Relaxed surfaces of ScCaBi (P4/nmm)

Miller indices refer to the conventional cell with roughly a = 4.6 Å, c = 8.2 Å. A slab's termination, or an adsorbate's site, needn't be the most stable one. Unless it was free, the lattice is the bulk crystal's, which may come from another functional.

A (001) slab (8 Bi, 8 Ca and 8 Sc atoms), relaxed in r2SCAN:
24
Lattice="4.533 0 0 0 4.533 0 0 0 45.9943" pbc="T T F"
Ca 3.4 3.4 7.588
Bi 1.133 1.133 8.164
Sc 3.4 1.133 10.35
Sc 1.133 3.4 10.35
Bi 3.4 3.4 12.558
Ca 1.133 1.133 13.283
Ca 3.4 3.4 15.897
Bi 1.133 1.133 16.627
Sc 3.4 1.133 18.821
Sc 1.133 3.4 18.821
Bi 3.4 3.4 20.982
Ca 1.133 1.133 21.68
Ca 3.4 3.4 24.315
Bi 1.133 1.133 25.012
Sc 3.4 1.133 27.173
Sc 1.133 3.4 27.173
Bi 3.4 3.4 29.367
Ca 1.133 1.133 30.097
Ca 3.4 3.4 32.711
Bi 1.133 1.133 33.435
Sc 3.4 1.133 35.644
Sc 1.133 3.4 35.644
Bi 3.4 3.4 37.83
Ca 1.133 1.133 38.409

A (001) slab with Bi2Sc4 beyond the crystal's formula (16 Bi, 14 Ca and 18 Sc atoms), relaxed in r2SCAN:
48
Lattice="4.533 0 0 0 9.0661 0 0 0 45.9943" pbc="T T F"
Ca 3.4 1.133 7.591
Sc 3.4 5.666 7.955
Bi 1.133 3.496 8.107
Bi 1.133 7.836 8.107
Sc 1.133 1.133 10.295
Sc 3.4 3.418 10.333
Sc 3.4 7.915 10.333
Sc 1.133 5.666 10.385
Bi 3.4 1.133 12.524
Bi 3.4 5.667 12.595
Ca 1.133 3.387 13.284
Ca 1.133 7.946 13.284
Ca 3.4 1.133 15.895
Ca 3.4 5.666 15.908
Bi 1.133 3.396 16.627
Bi 1.133 7.937 16.628
Sc 1.133 1.134 18.824
Sc 3.4 3.398 18.822
Sc 1.133 5.666 18.821
Sc 3.4 7.935 18.822
Bi 3.4 1.133 20.985
Bi 3.4 5.667 20.981
Ca 1.133 3.4 21.679
Ca 1.133 7.933 21.68
Ca 3.4 1.133 24.315
Ca 3.4 5.666 24.314
Bi 1.133 3.4 25.009
Bi 1.133 7.932 25.013
Sc 1.133 1.135 27.172
Sc 3.4 3.399 27.17
Sc 1.133 5.664 27.172
Sc 3.4 7.933 27.173
Bi 3.4 1.137 29.367
Bi 3.4 5.662 29.367
Ca 1.133 3.4 30.098
Ca 1.133 7.933 30.086
Ca 3.4 1.146 32.71
Ca 3.4 5.654 32.71
Bi 1.133 7.933 33.4
Bi 1.133 3.4 33.47
Sc 3.4 7.933 35.609
Sc 1.133 1.115 35.661
Sc 3.4 3.4 35.699
Sc 1.133 5.684 35.661
Bi 3.4 1.037 37.887
Bi 3.4 5.763 37.887
Sc 1.133 7.932 38.039
Ca 1.133 3.4 38.404

A (001) slab with Bi2Sc4 beyond the crystal's formula (8 Bi, 6 Ca and 10 Sc atoms), relaxed in r2SCAN:
24
Lattice="4.533 0 0 0 4.533 0 0 0 45.9943" pbc="T T F"
Sc 3.4 3.4 7.988
Bi 1.133 1.133 8.106
Sc 3.4 1.133 10.35
Sc 1.133 3.4 10.35
Bi 3.4 3.4 12.569
Ca 1.133 1.133 13.264
Ca 3.4 3.4 15.888
Bi 1.133 1.133 16.628
Sc 3.4 1.133 18.817
Sc 1.133 3.4 18.817
Bi 3.4 3.4 20.98
Ca 1.133 1.133 21.68
Ca 3.4 3.4 24.313
Bi 1.133 1.133 25.014
Sc 3.4 1.133 27.177
Sc 1.133 3.4 27.177
Bi 3.4 3.4 29.366
Ca 1.133 1.133 30.106
Ca 3.4 3.4 32.73
Bi 1.133 1.133 33.425
Sc 3.4 1.133 35.644
Sc 1.133 3.4 35.644
Bi 3.4 3.4 37.889
Sc 1.133 1.133 38.007
